Relaxed structures: Sc2SeS

In Sc2SeS, every S atom was replaced by P or Te. Each began in the structure of Sc2SeS, and the atoms and the lattice relaxed within its symmetry.

Sc2SeS (P63/mmc), relaxed in WC (GPAW):
{"group": "P6_3/mmc", "cell": {"a": 3.674, "c": 12.517}, "sites": [["S", "2a", 0, 0, 0], ["Sc", "4f", "1/3", "2/3", 0.6103], ["Se", "2c", "1/3", "2/3", 0.25]]}

Sc2SeS (P63/mmc), relaxed in r2SCAN+rVV10 (VASP):
{"group": "P6_3/mmc", "cell": {"a": 3.715, "c": 12.602}, "sites": [["S", "2a", 0, 0, 0], ["Sc", "4f", "1/3", "2/3", 0.6104], ["Se", "2c", "1/3", "2/3", 0.25]]}

Sc2SeS (P63/mmc), relaxed in r2SCAN-L (VASP):
{"group": "P6_3/mmc", "cell": {"a": 3.721, "c": 12.59}, "sites": [["S", "2a", 0, 0, 0], ["Sc", "4f", "1/3", "2/3", 0.6102], ["Se", "2c", "1/3", "2/3", 0.25]]}

Sc2SeS (P63/mmc), relaxed in LDA (SIESTA):
{"group": "P6_3/mmc", "cell": {"a": 3.649, "c": 12.429}, "sites": [["S", "2a", 0, 0, 0], ["Sc", "4f", "1/3", "2/3", 0.6095], ["Se", "2c", "1/3", "2/3", 0.25]]}

Sc2SeP (P63/mmc), relaxed in PBEsol (our DFT code):
{"group": "P6_3/mmc", "cell": {"a": 3.723, "c": 12.64}, "sites": [["P", "2a", 0, 0, 0], ["Sc", "4f", "1/3", "2/3", 0.6123], ["Se", "2c", "1/3", "2/3", 0.25]]}

Sc2SeP (P63/mmc), relaxed in WC (GPAW):
{"group": "P6_3/mmc", "cell": {"a": 3.728, "c": 12.641}, "sites": [["P", "2a", 0, 0, 0], ["Sc", "4f", "1/3", "2/3", 0.6122], ["Se", "2c", "1/3", "2/3", 0.25]]}

Sc2SeP (P63/mmc), relaxed in r2SCAN+rVV10 (VASP):
{"group": "P6_3/mmc", "cell": {"a": 3.766, "c": 12.742}, "sites": [["P", "2a", 0, 0, 0], ["Sc", "4f", "1/3", "2/3", 0.612], ["Se", "2c", "1/3", "2/3", 0.25]]}

Sc2SeP (P63/mmc), relaxed in r2SCAN-L (VASP):
{"group": "P6_3/mmc", "cell": {"a": 3.768, "c": 12.729}, "sites": [["P", "2a", 0, 0, 0], ["Sc", "4f", "1/3", "2/3", 0.6116], ["Se", "2c", "1/3", "2/3", 0.25]]}

Sc2SeP (P63/mmc), relaxed in HSE06 (our DFT code):
{"group": "P6_3/mmc", "cell": {"a": 3.76, "c": 12.719}, "sites": [["P", "2a", 0, 0, 0], ["Sc", "4f", "1/3", "2/3", 0.6114], ["Se", "2c", "1/3", "2/3", 0.25]]}

Sc2SeTe (P63/mmc), relaxed in PBEsol (our DFT code):
{"group": "P6_3/mmc", "cell": {"a": 3.873, "c": 13.646}, "sites": [["Sc", "4f", "1/3", "2/3", 0.6318], ["Se", "2c", "1/3", "2/3", 0.25], ["Te", "2a", 0, 0, 0]]}

Sc2SeTe (P63/mmc), relaxed in WC (GPAW):
{"group": "P6_3/mmc", "cell": {"a": 3.878, "c": 13.631}, "sites": [["Sc", "4f", "1/3", "2/3", 0.6319], ["Se", "2c", "1/3", "2/3", 0.25], ["Te", "2a", 0, 0, 0]]}

Sc2SeTe (P63/mmc), relaxed in r2SCAN+rVV10 (VASP):
{"group": "P6_3/mmc", "cell": {"a": 3.946, "c": 13.625}, "sites": [["Sc", "4f", "1/3", "2/3", 0.6326], ["Se", "2c", "1/3", "2/3", 0.25], ["Te", "2a", 0, 0, 0]]}

Sc2SeTe (P63/mmc), relaxed in r2SCAN-L (VASP):
{"group": "P6_3/mmc", "cell": {"a": 3.961, "c": 13.581}, "sites": [["Sc", "4f", "1/3", "2/3", 0.6329], ["Se", "2c", "1/3", "2/3", 0.25], ["Te", "2a", 0, 0, 0]]}

Sc2SeTe (P63/mmc), relaxed in HSE06 (our DFT code):
{"group": "P6_3/mmc", "cell": {"a": 3.954, "c": 13.524}, "sites": [["Sc", "4f", "1/3", "2/3", 0.6338], ["Se", "2c", "1/3", "2/3", 0.25], ["Te", "2a", 0, 0, 0]]}

Sc2SeTe (P63/mmc), relaxed in LDA (SIESTA):
{"group": "P6_3/mmc", "cell": {"a": 3.864, "c": 13.506}, "sites": [["Sc", "4f", "1/3", "2/3", 0.631], ["Se", "2c", "1/3", "2/3", 0.25], ["Te", "2a", 0, 0, 0]]}
